Relaxed surfaces of SbSc4Te3 (P63/mmc)

Miller indices refer to the conventional cell with roughly a = 4.1 Å, c = 27.0 Å. A slab's termination, or an adsorbate's site, needn't be the most stable one. Unless it was free, the lattice is the bulk crystal's, which may come from another functional.

A (10-16) slab (8 Sb, 32 Sc and 24 Te atoms), relaxed in r2SCAN+rVV10:
64
Lattice="4.1498 0 0 0 34.6917 0 0 0 27.1972" pbc="T T F"
Te 0 11.095 8.038
Sc 0 17.913 7.981
Te 0 15.137 8.054
Sc 2.075 13.077 8.436
Sb 0 1.588 9.147
Sb 2.075 19.261 9.139
Te 0 32.153 9.066
Sc 0 8.534 9.293
Te 0 5.692 9.456
Sc 2.075 34.249 9.49
Sc 2.075 3.49 9.679
Sc 2.075 16.237 10.072
Sc 0 29.505 10.217
Te 0 22.539 10.352
Te 0 26.636 10.475
Sc 2.075 24.496 10.785
Sc 0 11.327 11.033
Te 2.075 9.259 11.051
Sc 0 19.544 11.116
Te 2.075 13.395 11.221
Sc 2.075 6.392 11.522
Sb 0 16.765 12.047
Te 2.075 30.106 12.045
Sc 0 32.235 12.036
Sc 0 1.488 12.136
Sb 2.075 34.201 12.287
Te 2.075 3.615 12.536
Sc 2.075 27.254 12.581
Te 2.075 20.26 13.168
Sc 0 22.392 13.225
Sc 0 14.091 13.258
Te 0 6.927 13.585
Te 2.075 24.482 13.612
Sc 2.075 17.318 13.94
Sc 2.075 9.017 13.972
Te 0 11.149 14.029
Sc 0 4.155 14.616
Te 0 27.794 14.661
Sb 0 31.899 14.91
Sb 2.075 14.644 15.15
Sc 2.075 29.921 15.061
Te 0 1.303 15.153
Sc 2.075 33.865 15.162
Sc 0 25.017 15.675
Te 0 18.014 15.976
Sc 2.075 11.865 16.081
Te 0 22.15 16.146
Sc 2.075 20.082 16.165
Sc 0 6.913 16.412
Te 2.075 4.773 16.722
Te 2.075 8.87 16.845
Sc 2.075 1.904 16.98
Sc 0 15.172 17.125
Sc 0 27.919 17.518
Te 2.075 25.717 17.741
Sc 0 31.852 17.707
Sc 2.075 22.875 17.904
Sb 2.075 29.821 18.05
Sb 0 12.148 18.059
Te 2.075 33.947 18.131
Sc 0 18.332 18.761
Te 2.075 16.272 19.143
Sc 2.075 13.496 19.216
Te 2.075 20.314 19.159

A (10-10) slab (6 Sb, 24 Sc and 18 Te atoms), relaxed in r2SCAN+rVV10:
48
Lattice="4.1498 0 0 0 27.1763 0 0 0 26.8795" pbc="T T F"
Te 2.075 17.039 7.517
Te 2.075 23.725 7.517
Sc 0 18.591 8.844
Sc 0 22.173 8.844
Sc 0 15.339 8.89
Sc 0 25.426 8.89
Sb 2.075 0.055 9.671
Te 2.075 6.794 9.721
Sb 2.075 13.533 9.671
Te 2.075 20.382 9.935
Sc 0 1.457 11.07
Sc 0 5.206 11.07
Sc 0 8.382 11.07
Sc 0 12.131 11.07
Te 0 16.98 11.222
Te 0 23.785 11.222
Te 2.075 3.36 12.101
Te 2.075 10.228 12.101
Sc 2.075 15.152 12.261
Sc 2.075 25.612 12.261
Sc 2.075 18.676 12.361
Sc 2.075 22.089 12.361
Sb 0 0 13.44
Te 0 6.794 13.425
Sb 0 13.588 13.44
Te 0 20.382 13.454
Sc 2.075 5.088 14.519
Sc 2.075 8.5 14.519
Sc 2.075 1.564 14.619
Sc 2.075 12.024 14.619
Te 2.075 16.948 14.779
Te 2.075 23.816 14.779
Te 0 3.392 15.657
Te 0 10.196 15.657
Sc 0 15.045 15.809
Sc 0 18.794 15.81
Sc 0 21.97 15.81
Sc 0 25.719 15.809
Te 2.075 6.794 16.945
Sb 2.075 13.643 17.208
Te 2.075 20.382 17.158
Sb 2.075 27.121 17.208
Sc 0 1.751 17.99
Sc 0 5.003 18.035
Sc 0 8.585 18.035
Sc 0 11.837 17.99
Te 2.075 3.451 19.362
Te 2.075 10.137 19.362

A (10-18) slab (10 Sb, 40 Sc and 30 Te atoms), relaxed in r2SCAN+rVV10:
80
Lattice="4.1498 0 0 0 39.562 0 0 0 26.4336" pbc="T T F"
Te 0 10.332 7.402
Te 0 0.43 7.487
Sc 2.075 12.383 8.03
Sb 0 14.469 7.972
Sc 2.075 2.398 8.106
Te 0 4.589 8.083
Sc 0 7.513 8.118
Te 0 24.408 8.136
Sb 0 34.327 8.085
Sc 0 37.117 8.234
Sc 2.075 16.347 8.64
Te 0 18.623 8.745
Sc 0 21.552 8.817
Sc 2.075 26.362 8.821
Te 0 28.566 8.92
Sc 0 31.619 8.957
Te 2.075 7.877 9.999
Te 2.075 37.573 10.103
Sc 2.075 34.59 10.155
Sc 2.075 4.951 10.268
Sc 0 0.076 10.431
Sc 0 10.006 10.368
Te 2.075 21.89 10.677
Sb 2.075 11.963 10.785
Sb 2.075 31.765 10.796
Te 2.075 2.076 10.901
Sc 0 13.949 10.933
Sc 2.075 18.963 10.905
Sc 0 23.937 11.083
Sc 2.075 28.903 11.164
Te 2.075 16.029 11.46
Te 2.075 25.953 11.598
Te 0 5.24 12.423
Te 0 34.916 12.422
Sc 0 31.947 12.747
Sc 0 2.352 12.935
Sc 2.075 7.353 12.89
Sc 2.075 36.946 12.941
Te 0 19.224 13.052
Sb 0 9.334 13.217
Sb 0 29.115 13.217
Te 0 39.006 13.381
Sc 2.075 11.315 13.544
Sc 0 16.316 13.498
Sc 2.075 21.284 13.493
Sc 0 26.283 13.687
Te 0 13.428 14.011
Te 0 23.315 14.011
Te 2.075 32.277 14.835
Te 2.075 2.639 14.974
Sc 2.075 29.327 15.27
Sc 0 34.293 15.35
Sc 0 4.719 15.501
Te 2.075 16.592 15.533
Sc 2.075 39.268 15.528
Sb 2.075 6.705 15.648
Sb 2.075 26.466 15.638
Te 2.075 36.34 15.756
Sc 0 18.592 16.003
Sc 0 8.663 16.066
Sc 2.075 13.717 16.166
Te 2.075 20.657 16.33
Sc 2.075 23.64 16.279
Te 2.075 10.791 16.434
Sc 0 26.611 17.477
Te 0 29.665 17.513
Sc 2.075 31.868 17.613
Sc 0 36.679 17.617
Te 0 0.046 17.688
Sc 2.075 2.321 17.793
Sc 0 21.114 18.199
Sc 0 11.155 18.315
Sc 2.075 16.27 18.327
Sb 0 23.903 18.348
Te 0 33.822 18.297
Sc 2.075 6.285 18.403
Te 0 14.079 18.35
Sb 0 4.199 18.462
Te 0 18.239 18.946
Te 0 8.336 19.031

A (10-12) slab (6 Sb, 24 Sc and 18 Te atoms), relaxed in r2SCAN+rVV10:
48
Lattice="4.1498 0 0 0 28.1107 0 0 0 25.3231" pbc="T T F"
Te 0 6.581 7.476
Te 0 16.96 7.689
Sc 0 25.831 8.379
Sc 2.075 4.681 8.471
Sc 2.075 14.975 8.606
Te 0 2.752 8.916
Sb 0 13.038 8.946
Sb 2.075 27.466 9
Sc 2.075 7.776 9.153
Sc 2.075 18.133 9.362
Te 0 23.297 9.436
Sc 2.075 11.369 10.008
Sc 2.075 21.526 10.452
Te 0 9.314 10.603
Sc 0 0.324 10.716
Te 0 19.565 10.885
Sc 2.075 25.029 11.05
Te 2.075 5.683 11.098
Te 2.075 15.99 11.265
Sc 0 3.713 11.702
Sc 0 13.989 11.851
Te 2.075 1.719 12.315
Sc 0 7.091 12.537
Sb 2.075 12.218 12.662
Sb 0 26.273 12.662
Sc 0 17.344 12.787
Te 2.075 22.716 13.008
Sc 0 10.447 13.472
Sc 0 20.722 13.622
Te 2.075 8.445 14.058
Te 2.075 18.752 14.225
Sc 2.075 27.517 14.274
Te 0 4.87 14.438
Sc 0 24.111 14.607
Te 0 15.121 14.72
Sc 2.075 2.909 14.871
Sc 2.075 13.066 15.315
Te 0 1.138 15.887
Sc 2.075 6.302 15.961
Sc 2.075 16.659 16.17
Sb 2.075 25.08 16.323
Sb 0 11.397 16.377
Te 0 21.684 16.408
Sc 2.075 9.46 16.717
Sc 2.075 19.754 16.852
Sc 0 26.715 16.944
Te 0 7.475 17.634
Te 0 17.854 17.847

A (10-11) slab (6 Sb, 24 Sc and 18 Te atoms), relaxed in r2SCAN+rVV10 with the first 20 atoms held:
48
Lattice="4.1498 0 0 2.0749 27.4129 0 0 0 27.1339" pbc="T T F"
Te 4.15 19.264 11.518
Sc 2.075 10.797 11.607
Te 4.15 2.102 11.665
Te 2.075 15.73 12.259
Sb 4.15 25.999 12.409
Te 4.15 8.856 12.558
Sc 4.15 13.789 13.211
Te 2.075 22.484 13.152
Te 2.075 5.322 13.299
Sc 4.15 17.278 13.672
Sc 0 0.004 13.804
Sc 4.15 20.622 14.114
Sb 2.075 12.057 14.19
Sc 4.15 3.493 14.266
Sc 4.15 24.111 14.576
Sc 4.15 6.837 14.708
Te 2.075 18.793 15.081
Te 2.075 1.631 15.228
Sc 4.15 10.326 15.169
Te 4.15 15.259 15.822
Sc 4.15 25.229 8.157
Sb 2.075 26.973 8.558
Te 4.15 16.202 8.67
Te 4.15 22.787 9.49
Te 4.15 5.798 9.667
Sc 2.075 14.316 9.809
Sc 2.075 17.634 10.146
Sc 2.075 0.446 10.333
Sb 4.15 12.435 10.437
Sc 2.075 21.108 10.694
Sc 2.075 4.037 10.786
Sc 2.075 24.689 10.806
Sc 2.075 7.222 11.193
Te 2.075 8.401 16.02
Sb 2.075 25.466 16.089
Sc 2.075 13.256 16.695
Te 4.15 21.973 16.748
Te 4.15 4.846 16.912
Sc 2.075 16.909 17.197
Sc 4.15 27.065 17.245
Sc 2.075 20.127 17.524
Sc 2.075 2.908 17.77
Sb 4.15 11.679 17.919
Sc 2.075 6.528 18.191
Sc 2.075 9.787 18.508
Te 4.15 18.322 18.699
Te 4.15 1.153 18.834
Te 4.15 7.936 19.672

A (20-21) slab (12 Sb, 48 Sc and 36 Te atoms), relaxed in r2SCAN+rVV10 with the first 45 atoms held:
96
Lattice="4.1498 0 0 2.0749 54.4713 0 0 0 28.2288" pbc="T T F"
Sc 2.075 1.032 11.843
Te 2.075 36.9 11.814
Te 4.15 19.864 11.888
Sc 2.075 4.543 12.075
Sc 2.075 41.865 12.142
Sc 2.075 7.909 12.298
Sb 4.15 26.643 12.336
Sc 2.075 45.377 12.374
Sc 2.075 11.42 12.53
Sc 2.075 48.742 12.597
Te 4.15 33.422 12.784
Sc 2.075 52.254 12.829
Te 2.075 16.386 12.859
Te 4.15 2.748 13.157
Sb 4.15 40.201 13.233
Te 2.075 23.183 13.308
Te 4.15 9.546 13.607
Sc 2.075 28.149 13.636
Te 4.15 46.981 13.681
Sc 4.15 14.511 13.935
Sc 2.075 31.661 13.868
Sc 2.075 35.026 14.091
Sb 4.15 53.76 14.129
Sc 4.15 18.023 14.167
Sc 2.075 38.538 14.323
Sc 4.15 21.388 14.39
Te 2.075 6.068 14.577
Sc 4.15 24.9 14.622
Te 2.075 43.503 14.652
Sb 2.075 12.847 15.026
Te 4.15 29.865 14.95
Te 2.075 50.3 15.101
Sc 4.15 0.794 15.429
Te 4.15 36.663 15.4
Te 2.075 19.626 15.474
Sc 4.15 4.306 15.661
Sc 4.15 41.628 15.728
Sc 4.15 7.671 15.884
Sb 2.075 26.406 15.922
Sc 4.15 45.14 15.96
Sc 4.15 11.183 16.116
Sc 4.15 48.505 16.183
Te 4.15 16.149 16.445
Te 2.075 33.185 16.37
Sc 4.15 52.017 16.415
Te 2.075 43.967 7.497
Te 2.075 50.786 7.947
Sc 4.15 25.606 8.14
Sb 2.075 27.373 8.431
Sc 4.15 42.191 8.775
Sc 4.15 45.461 8.894
Te 2.075 33.712 9.104
Sc 4.15 49.12 9.137
Te 4.15 16.626 9.246
Sc 4.15 52.382 9.445
Sb 2.075 40.342 9.483
Te 4.15 23.254 9.633
Sc 4.15 28.371 10.146
Te 2.075 47.221 10.058
Sc 4.15 32.026 10.325
Sb 2.075 54.123 10.388
Sc 2.075 14.817 10.504
Sc 2.075 18.148 10.626
Sc 4.15 35.195 10.564
Sc 2.075 25.242 10.812
Sc 4.15 38.845 10.804
Te 4.15 6.31 10.923
Sc 2.075 21.654 10.944
Te 4.15 43.728 11.171
Sb 4.15 12.984 11.257
Te 2.075 30.162 11.311
Te 4.15 50.539 11.618
Te 2.075 2.51 16.64
Te 4.15 22.92 16.929
Sb 2.075 40.063 17.001
Te 2.075 9.321 17.087
Sc 4.15 28.024 17.076
Te 2.075 46.739 17.335
Sc 2.075 14.207 17.448
Sc 4.15 31.312 17.396
Sc 4.15 34.904 17.636
Sc 2.075 17.888 17.709
Sc 2.075 21.124 17.82
Sc 4.15 38.226 17.757
Sb 2.075 53.397 17.87
Te 4.15 5.828 18.201
Te 2.075 29.618 18.565
Sc 2.075 0.665 18.813
Sb 4.15 12.712 18.773
Te 2.075 36.422 19.015
Sc 2.075 3.928 19.121
Te 4.15 19.4 19.112
Sc 2.075 7.589 19.363
Sc 2.075 10.861 19.481
Te 4.15 2.262 20.31
Te 4.15 9.086 20.759

A (10-17) slab (8 Sb, 32 Sc and 24 Te atoms), relaxed in r2SCAN+rVV10 with the first 28 atoms held:
64
Lattice="4.1498 0 0 2.0749 37.0327 0 0 0 24.79" pbc="T T F"
Sc 4.15 14.567 10.354
Sc 4.15 0.668 10.547
Te 2.075 16.643 10.643
Sb 2.075 2.648 10.747
Sc 2.075 9.651 10.7
Sc 4.15 32.677 10.793
Sc 4.15 4.627 10.947
Te 4.15 25.685 10.85
Sc 2.075 27.76 11.14
Te 2.075 6.761 11.29
Sc 4.15 22.736 11.386
Te 4.15 29.812 11.406
Sb 4.15 19.943 12.065
Te 4.15 10.075 12.725
Sc 4.15 17.15 12.745
Te 2.075 33.125 12.841
Sc 2.075 12.126 12.991
Sc 4.15 35.26 13.184
Sc 4.15 7.21 13.337
Te 4.15 14.202 13.28
Sb 4.15 0.206 13.384
Sc 2.075 30.235 13.431
Te 2.075 23.243 13.488
Sc 2.075 2.186 13.584
Sc 4.15 25.319 13.777
Te 4.15 4.32 13.927
Sc 2.075 20.295 14.023
Te 2.075 27.37 14.043
Te 4.15 14.863 7.353
Te 4.15 0.86 7.525
Sc 4.15 22.052 7.673
Te 4.15 19.065 7.839
Sb 4.15 5.022 7.913
Sc 2.075 16.864 7.862
Sc 2.075 2.942 7.998
Te 2.075 28.056 8.157
Sc 4.15 12.098 8.258
Sc 2.075 35.14 8.412
Sc 2.075 6.927 8.481
Te 4.15 9.186 8.505
Sc 4.15 30.043 8.638
Te 2.075 32.226 8.589
Sc 2.075 25.145 8.815
Sb 2.075 22.375 9.477
Sc 2.075 19.561 10.035
Te 2.075 12.52 10.104
Te 4.15 35.579 10.276
Sb 2.075 17.472 14.66
Sc 4.15 9.772 15.491
Te 2.075 7.604 15.555
Te 4.15 30.703 15.617
Sc 2.075 14.707 15.693
Sc 2.075 32.951 15.65
Sc 2.075 4.704 15.789
Te 2.075 11.704 15.948
Sc 4.15 27.797 15.886
Sc 2.075 36.919 16.132
Sb 4.15 34.849 16.219
Te 4.15 20.86 16.259
Sc 2.075 23.037 16.264
Sc 4.15 17.843 16.49
Te 2.075 1.951 16.621
Te 4.15 25.034 16.776
Sb 4.15 15.305 17.526

A (10-15) slab (8 Sb, 32 Sc and 24 Te atoms), relaxed in r2SCAN+rVV10 with the first 25 atoms held:
64
Lattice="4.1498 0 0 2.0749 32.5798 0 0 0 28.4474" pbc="T T F"
Sc 2.075 29.082 12.004
Sb 4.15 18.705 12.323
Sc 2.075 8.327 12.642
Sc 4.15 24.287 13.142
Te 2.075 26.354 13.073
Te 2.075 22.192 13.192
Sc 4.15 16.058 13.446
Sc 4.15 3.409 13.699
Te 2.075 5.571 13.692
Sb 2.075 1.424 13.822
Sc 2.075 32.018 13.945
Te 4.15 29.856 13.952
Sc 2.075 19.369 14.198
Sc 2.075 11.14 14.502
Te 4.15 13.236 14.451
Te 4.15 9.073 14.571
Sc 4.15 27.1 15.002
Sb 2.075 16.723 15.321
Sc 4.15 6.345 15.64
Sc 2.075 22.305 16.14
Te 4.15 24.372 16.07
Te 4.15 20.209 16.19
Sc 2.075 14.076 16.443
Sc 2.075 1.427 16.696
Te 4.15 3.589 16.69
Sc 4.15 19.54 8.13
Te 4.15 16.788 8.358
Te 4.15 12.725 8.492
Sc 2.075 14.731 8.772
Sb 2.075 20.935 9.218
Sc 4.15 10.25 9.913
Te 4.15 28.278 10.044
Te 4.15 24.205 10.2
Sc 2.075 26.222 10.287
Sc 2.075 17.999 10.364
Sb 4.15 3.33 10.641
Te 4.15 7.464 10.568
Sc 2.075 5.274 10.899
Te 2.075 31.836 10.948
Sc 2.075 1.296 11.06
Sc 4.15 21.368 11.162
Sc 4.15 13.136 11.465
Te 2.075 15.211 11.522
Te 2.075 11.065 11.614
Sb 2.075 32.03 16.768
Te 2.075 27.936 16.887
Sc 4.15 30.072 16.992
Sc 4.15 9.21 17.342
Sc 4.15 17.343 17.31
Te 2.075 11.187 17.448
Te 2.075 7.103 17.767
Sc 2.075 25.231 18.05
Sc 2.075 4.293 18.449
Sb 4.15 14.417 18.403
Sc 4.15 20.51 19.006
Te 2.075 22.524 19.05
Te 2.075 18.489 19.348
Sc 2.075 32.216 19.538
Sc 2.075 15.744 19.559
Te 2.075 1.738 19.727
Sc 2.075 28.299 19.702
Te 4.15 26.131 20.032
Sb 4.15 30.228 20.019
Sc 4.15 23.404 20.765

A (20-23) slab (12 Sb, 48 Sc and 36 Te atoms), relaxed in r2SCAN+rVV10 with the first 42 atoms held:
96
Lattice="4.1498 0 0 2.0749 55.4116 0 0 0 27.7691" pbc="T T F"
Te 2.075 15.02 11.65
Sb 2.075 39.286 11.578
Sc 4.15 34.043 11.759
Te 2.075 28.815 11.943
Te 2.075 4.566 12.019
Sc 4.15 47.837 12.053
Sc 2.075 54.639 12.181
Sc 4.15 37.495 12.444
Sc 4.15 13.022 12.475
Sb 4.15 25.258 12.459
Sc 4.15 51.29 12.738
Sc 4.15 2.679 12.866
Te 2.075 45.95 12.9
Te 2.075 21.702 12.975
Sc 4.15 16.474 13.159
Sb 2.075 11.231 13.341
Te 2.075 35.497 13.269
Te 4.15 42.376 13.412
Sc 4.15 5.987 13.522
Te 2.075 0.759 13.706
Sc 4.15 19.782 13.816
Te 4.15 31.923 13.781
Sc 2.075 26.583 13.943
Sc 4.15 9.44 14.207
Sc 2.075 40.378 14.237
Sb 2.075 52.615 14.222
Sc 4.15 23.234 14.5
Sc 2.075 30.036 14.628
Te 2.075 17.895 14.662
Te 4.15 49.058 14.738
Sc 2.075 43.83 14.922
Te 2.075 7.441 15.031
Sb 4.15 38.587 15.103
Te 4.15 14.321 15.175
Sc 2.075 33.344 15.284
Te 4.15 3.867 15.544
Te 4.15 28.116 15.469
Sc 2.075 47.138 15.578
Sc 4.15 53.939 15.706
Sc 2.075 12.322 16
Sb 2.075 24.559 15.984
Sc 2.075 36.796 15.969
Te 4.15 15.707 8.063
Sc 4.15 24.75 8.169
Te 4.15 5.262 8.413
Sb 2.075 26.466 8.681
Sc 2.075 13.777 9.105
Te 4.15 22.227 9.349
Sc 2.075 3.402 9.489
Sb 4.15 11.868 9.623
Sc 2.075 17.032 9.628
Sc 2.075 51.987 9.784
Te 2.075 43.072 9.851
Sc 2.075 6.572 10.006
Te 4.15 1.52 10.15
Te 2.075 32.657 10.185
Sc 2.075 20.468 10.441
Sc 4.15 27.246 10.506
Sb 4.15 53.555 10.55
Sc 2.075 10.22 10.749
Sc 2.075 24.047 10.776
Sc 4.15 41.145 10.885
Te 4.15 18.547 11.095
Te 2.075 49.593 11.116
Sc 4.15 30.826 11.194
Te 4.15 8.154 11.438
Sc 4.15 44.419 11.414
Sc 2.075 2.012 16.234
Te 4.15 45.236 16.313
Sc 2.075 50.549 16.25
Te 4.15 20.974 16.531
Sc 2.075 15.881 16.663
Te 4.15 34.817 16.696
Sc 2.075 5.409 17.021
Te 2.075 41.657 16.99
Sb 4.15 10.615 17.061
Sc 2.075 19.079 17.181
Te 4.15 0.278 17.283
Sc 4.15 26.009 17.337
Te 2.075 31.207 17.356
Sc 2.075 8.696 17.569
Sc 4.15 39.595 17.693
Sb 4.15 51.64 17.891
Sc 4.15 29.214 18.088
Te 4.15 17.205 18.246
Te 2.075 48.28 18.274
Sc 4.15 43.253 18.373
Sc 2.075 53.257 18.538
Te 4.15 6.744 18.584
Sc 4.15 32.802 18.739
Sb 2.075 37.949 18.81
Sc 4.15 46.384 18.876
Te 2.075 27.384 19.028
Sc 4.15 36.026 19.273
Te 2.075 44.548 19.975
Te 2.075 34.103 20.313

A (10-14) slab (8 Sb, 32 Sc and 24 Te atoms), relaxed in r2SCAN+rVV10:
64
Lattice="4.1498 0 0 0 30.7441 0 0 0 28.1251" pbc="T T F"
Sc 0 15.202 7.734
Sc 2.075 22.865 8.114
Te 2.075 20.151 8.619
Te 0 12.549 8.676
Sb 0 8.501 9.127
Sb 0 24.32 9.107
Te 2.075 0.878 9.226
Sc 2.075 10.436 9.208
Sc 0 18.218 9.286
Te 2.075 16.212 9.379
Te 0 4.534 9.732
Sc 2.075 6.582 9.84
Te 2.075 27.62 9.824
Sc 0 29.625 9.775
Sc 0 21.507 10.493
Sc 2.075 13.598 10.586
Sc 0 1.914 11.028
Sc 2.075 24.87 11.018
Te 2.075 11.007 11.977
Sc 0 8.888 12.118
Te 0 18.812 12.063
Sc 2.075 16.71 12.254
Sb 2.075 22.293 12.375
Te 0 14.616 12.467
Sc 0 4.978 12.633
Sb 2.075 6.978 12.613
Te 0 30.078 12.559
Sc 2.075 27.983 12.713
Te 0 25.894 12.944
Te 2.075 2.845 12.973
Sc 0 12.009 13.749
Sc 2.075 19.858 13.959
Sc 0 23.146 14.166
Sc 2.075 0.251 14.376
Te 0 9.415 15.152
Te 2.075 17.11 15.181
Sc 0 15.021 15.412
Sb 0 5.281 15.513
Sc 2.075 7.282 15.492
Te 2.075 12.926 15.566
Sb 0 20.711 15.75
Te 2.075 28.388 15.658
Sc 0 26.294 15.871
Sc 2.075 3.371 16.008
Te 0 1.252 16.148
Te 2.075 24.192 16.062
Sc 2.075 10.346 17.097
Sc 0 18.134 17.107
Sc 0 29.406 17.539
Sc 2.075 21.497 17.632
Sc 0 5.678 18.285
Sc 2.075 13.379 18.35
Te 0 15.384 18.301
Te 2.075 7.725 18.393
Te 0 26.792 18.746
Sc 2.075 24.786 18.839
Sc 0 1.824 18.917
Te 0 11.382 18.899
Sb 2.075 3.758 18.999
Sb 2.075 18.683 19.018
Te 2.075 30.454 19.45
Te 0 22.853 19.506
Sc 0 20.138 20.011
Sc 2.075 27.802 20.391

A (10-19) slab (10 Sb, 40 Sc and 30 Te atoms), relaxed in r2SCAN+rVV10 with the first 28 atoms held:
80
Lattice="4.1498 0 0 2.0749 42.2459 0 0 0 26.3268" pbc="T T F"
Sc 4.15 38.042 11.05
Sb 2.075 39.981 11.496
Sc 4.15 41.92 11.941
Te 4.15 7.609 12.074
Te 4.15 23.33 12.163
Sc 4.15 4.689 12.324
Sc 4.15 20.338 12.327
Te 4.15 1.749 12.549
Sc 2.075 9.61 12.594
Sb 4.15 17.482 12.652
Sc 2.075 25.354 12.709
Te 4.15 33.215 12.755
Sc 4.15 14.626 12.977
Sc 4.15 30.275 12.979
Te 4.15 11.634 13.14
Te 4.15 27.356 13.23
Sc 2.075 35.29 13.362
Sb 4.15 37.229 13.808
Sc 2.075 39.168 14.253
Te 2.075 4.857 14.386
Te 2.075 20.579 14.475
Sc 2.075 1.938 14.636
Sc 2.075 17.587 14.638
Sc 4.15 6.859 14.906
Te 4.15 41.243 14.86
Sb 2.075 14.731 14.964
Sc 4.15 22.602 15.021
Te 2.075 30.464 15.067
Te 4.15 13.122 7.347
Te 4.15 28.707 7.442
Te 4.15 7.462 7.834
Sb 4.15 22.988 7.784
Sc 4.15 10.27 7.957
Sc 4.15 25.775 8.022
Sc 2.075 15.025 8.129
Te 4.15 38.599 8.087
Sc 2.075 30.637 8.195
Te 4.15 17.213 8.332
Te 4.15 32.827 8.359
Sc 4.15 20.242 8.529
Sc 4.15 35.739 8.603
Sc 2.075 40.621 8.803
Sb 2.075 0.447 8.986
Sc 4.15 2.284 9.778
Sc 2.075 7.467 9.842
Te 2.075 10.478 9.835
Sc 2.075 23.141 9.862
Te 2.075 26.123 9.911
Te 2.075 4.481 10.166
Sc 4.15 12.501 10.279
Sc 4.15 28.169 10.347
Sb 2.075 20.296 10.374
Te 2.075 35.967 10.505
Sc 2.075 17.427 10.589
Sc 2.075 33.039 10.569
Te 2.075 14.472 10.882
Te 2.075 30.13 10.952
Te 2.075 8.886 15.402
Sc 2.075 11.868 15.42
Sc 2.075 27.506 15.377
Te 2.075 24.591 15.514
Sc 4.15 32.52 15.859
Sb 2.075 34.601 16.148
Sc 4.15 36.647 16.534
Sc 2.075 41.48 16.742
Sc 4.15 14.763 16.804
Te 4.15 2.16 16.885
Te 4.15 17.803 16.946
Sc 2.075 4.345 17.113
Sc 2.075 19.977 17.198
Sc 4.15 9.225 17.283
Te 2.075 38.62 17.259
Sc 4.15 24.747 17.403
Sb 4.15 12.012 17.513
Te 4.15 27.644 17.555
Te 4.15 6.28 17.839
Sc 2.075 29.82 17.82
Te 4.15 21.897 17.958
Sc 2.075 33.357 18.618
Sb 4.15 31.532 18.793
